Relaxed point defects in AsAcO8Zr3Ba2 (P4mm)

Each is one defect in a periodic cell, named by the atoms that it adds and removes. Nearby atoms may have rearranged, and its site needn't be the most stable one. Unless it was free, the lattice is the bulk crystal's, which may come from another functional.

One interstitial H atom (Ac8As8Ba16HO64Zr24, charge +1), relaxed in r2SCAN:
121
Lattice="8.3864 8.3864 0 -8.3864 8.3864 0 0 0 14.2871" pbc="T T T"
As -6.289 6.316 0.02
As -6.29 10.46 0.022
As -2.094 2.103 0.064
As -2.093 6.284 0.065
As 2.098 6.282 0.053
As -2.091 10.488 0.065
As 2.099 10.491 0.053
As -2.091 14.671 0.065
Ac -4.194 4.201 0.926
Ac 0.003 4.189 0.924
Ac -0.001 8.385 0.932
Ac 4.194 8.386 0.935
Ac -4.197 12.573 0.927
Ac 0.005 12.585 0.925
Ac -4.175 8.387 0.968
Ac 8.372 8.388 0.966
O 0.004 2.096 2.831
O -2.096 4.193 2.83
O 2.096 4.187 2.808
O -4.196 6.292 2.833
O 0 6.287 2.838
O 4.193 6.287 2.838
O -6.289 8.387 2.839
O -2.098 8.387 2.836
O 2.096 8.387 2.836
O 6.292 8.387 2.835
O -4.196 10.482 2.832
O 0 10.486 2.837
O 4.194 10.487 2.837
O -2.095 12.58 2.829
O 2.097 12.587 2.808
O 0.003 14.678 2.831
Zr -2.098 2.1 3.061
Zr 2.097 2.098 3.071
Zr -6.29 6.289 3.071
Zr -2.094 6.287 3.061
Zr 2.097 6.288 3.056
Zr 6.287 6.287 3.061
Zr -2.095 10.486 3.061
Zr 2.097 10.486 3.056
O -2.091 2.099 5.037
O 2.097 2.106 5.041
O -2.102 6.287 5.036
O 2.097 6.269 5.03
O -2.102 10.486 5.037
O 2.096 10.503 5.03
O -2.091 14.673 5.037
O 2.096 14.666 5.041
Ba 0.003 4.194 5.315
Ba 4.192 4.194 5.314
Ba -8.385 8.386 5.311
Ba -4.194 8.386 5.311
Ba -0.002 8.386 5.306
Ba 4.196 8.385 5.305
Ba 0.002 12.578 5.315
Ba 4.192 12.578 5.315
O 0.006 2.095 7.141
O -2.096 4.193 7.14
O -4.199 6.291 7.141
O -0.001 6.289 7.137
O 4.195 6.289 7.137
O -6.289 8.386 7.126
O -2.102 8.386 7.133
O 2.098 8.386 7.106
O 6.295 8.386 7.133
O -4.199 10.482 7.141
O -0.002 10.484 7.137
O 4.195 10.483 7.137
O -2.096 12.58 7.14
O 0.006 14.677 7.141
O 2.097 4.186 7.163
O 2.097 12.586 7.163
Zr -2.091 2.092 7.362
Zr -6.289 6.294 7.382
Zr -2.102 6.293 7.362
Zr 2.097 6.295 7.367
Zr -6.289 10.478 7.382
Zr -2.102 10.479 7.362
Zr 2.097 10.477 7.367
Zr -2.091 14.68 7.363
O -2.094 2.094 9.342
O -2.099 6.292 9.342
O 2.097 6.317 9.34
O 6.293 6.292 9.342
O -2.099 10.48 9.342
O 2.097 10.456 9.34
O -6.29 6.353 9.376
O -6.29 10.419 9.376
Ba -4.155 4.155 9.559
Ba -0.038 4.231 9.559
Ba 4.232 4.231 9.559
Ba -8.381 8.386 9.628
Ba -4.199 8.386 9.628
Ba -0.028 8.386 9.577
Ba 4.222 8.386 9.577
Ba -0.038 12.541 9.559
O 0.015 2.136 11.328
O -2.096 4.193 11.324
O 2.097 4.253 11.285
O -4.208 6.25 11.328
O -0.003 6.303 11.335
O 4.196 6.303 11.336
O -2.126 8.386 11.335
O 2.097 8.387 11.31
O 6.32 8.386 11.336
O -4.208 10.523 11.328
O -0.003 10.47 11.335
O 4.196 10.47 11.335
O 2.097 12.52 11.285
O -2.096 12.58 11.325
O 0.015 14.636 11.328
O -6.289 8.386 11.537
Zr -2.092 2.1 11.598
Zr 2.097 2.296 11.567
Zr -2.101 6.286 11.598
Zr 2.096 6.347 11.593
Zr 2.097 10.426 11.592
Zr -2.101 10.487 11.598
Zr 2.096 14.477 11.567
Zr -2.093 14.673 11.599
H -6.284 8.387 12.521

One interstitial H atom (Ac8As8Ba16HO64Zr24, charge -1), loosely relaxed in r2SCAN:
121
Lattice="8.3864 8.3864 0 -8.3864 8.3864 0 0 0 14.2871" pbc="T T T"
As 6.205 6.215 0.045
As -6.285 6.294 0.068
As -2.085 6.28 0.054
As 2.106 6.296 0.07
As -6.34 10.429 0.1
As -2.079 10.506 0.064
As 2.089 10.478 0.069
As 6.265 10.5 0.058
Ac 8.277 8.298 0.71
Ac -0.001 4.208 0.939
Ac -4.154 8.386 0.891
Ac -4.203 4.205 0.978
Ac -0.003 8.388 0.975
Ac 4.176 8.387 0.981
Ac -4.24 12.529 1
Ac 0.004 12.581 0.986
O -2.241 4.196 2.814
O -4.185 6.092 2.833
O -0.01 6.247 2.849
O -2.135 8.377 2.837
O 2.072 8.381 2.843
O 6.334 8.41 2.765
O -0.007 10.469 2.843
O 0.019 14.662 2.776
O -0.043 2.664 2.926
O 2.217 4.194 2.855
O 4.214 6.355 2.865
O -5.561 8.341 2.932
H -7.743 8.865 2.92
O 4.193 10.456 2.853
O -4.179 10.639 2.853
O -2.04 12.602 2.863
O 2.084 12.59 2.862
Zr -6.268 6.378 3.049
Zr -6.385 10.342 3.043
Zr -2.045 2.118 3.058
Zr 2.096 6.248 3.062
Zr -2.128 6.264 3.059
Zr -2.136 10.486 3.062
Zr 2.095 10.493 3.065
Zr -2.073 14.696 3.052
O -2.103 6.284 5.039
O 2.084 6.287 5.042
O 6.317 6.324 5.03
O -6.345 10.406 5.027
O 6.29 10.449 5.038
O -2.098 10.469 5.042
O 2.086 10.474 5.044
O 2.056 14.708 5.031
Ba 0.004 4.166 5.277
Ba 4.153 4.153 5.257
Ba -4.207 8.388 5.296
Ba -0.007 8.378 5.297
Ba 4.181 8.383 5.293
Ba -0.002 12.58 5.288
Ba 4.183 12.582 5.268
Ba 8.348 8.36 5.375
O -2.108 4.184 7.125
O 2.087 4.177 7.117
O -4.204 6.278 7.134
O -0.007 6.292 7.146
O 4.182 6.274 7.12
O -2.088 8.381 7.147
O 2.093 8.379 7.135
O -4.209 10.479 7.131
O -0.008 10.483 7.139
O 4.182 10.481 7.133
O -2.112 12.571 7.112
O 2.09 12.574 7.121
O -0.015 2.085 7.169
O -6.304 8.375 7.176
O 6.256 8.376 7.163
O -0.013 14.652 7.165
Zr 2.083 2.083 7.372
Zr -2.103 6.282 7.36
Zr 2.086 6.277 7.359
Zr 6.267 6.27 7.367
Zr -2.107 10.476 7.36
Zr 2.088 10.479 7.363
Zr 6.272 10.481 7.37
Zr 2.091 14.665 7.371
O -2.109 6.277 9.339
O 2.092 6.269 9.339
O 6.271 6.272 9.344
O -2.115 10.481 9.34
O 2.09 10.481 9.342
O 6.272 10.481 9.349
O 2.092 2.097 9.354
O 2.091 14.658 9.351
Ba -0.009 4.183 9.601
Ba 4.176 4.176 9.601
Ba -4.202 8.379 9.601
Ba -0.011 8.376 9.59
Ba 4.183 8.379 9.596
Ba 8.373 8.376 9.604
Ba -0.008 12.572 9.597
Ba 4.184 12.574 9.599
O -0.01 2.083 11.348
O -2.104 4.187 11.33
O -4.201 6.285 11.338
O -0.007 6.282 11.329
O 4.178 6.282 11.326
O -6.304 8.378 11.342
O -2.105 8.38 11.328
O 2.086 8.378 11.329
O 6.284 8.377 11.345
O -0.009 10.474 11.329
O 4.181 10.474 11.336
O -2.106 12.568 11.323
O 2.087 12.571 11.338
O -0.012 14.673 11.348
O 2.084 4.182 11.351
O -4.205 10.471 11.354
Zr 2.087 2.088 11.604
Zr -2.102 6.283 11.597
Zr 2.087 6.285 11.6
Zr 6.269 6.272 11.59
Zr -2.101 10.476 11.599
Zr 2.085 10.474 11.599
Zr 6.273 10.48 11.594
Zr 2.091 14.663 11.597
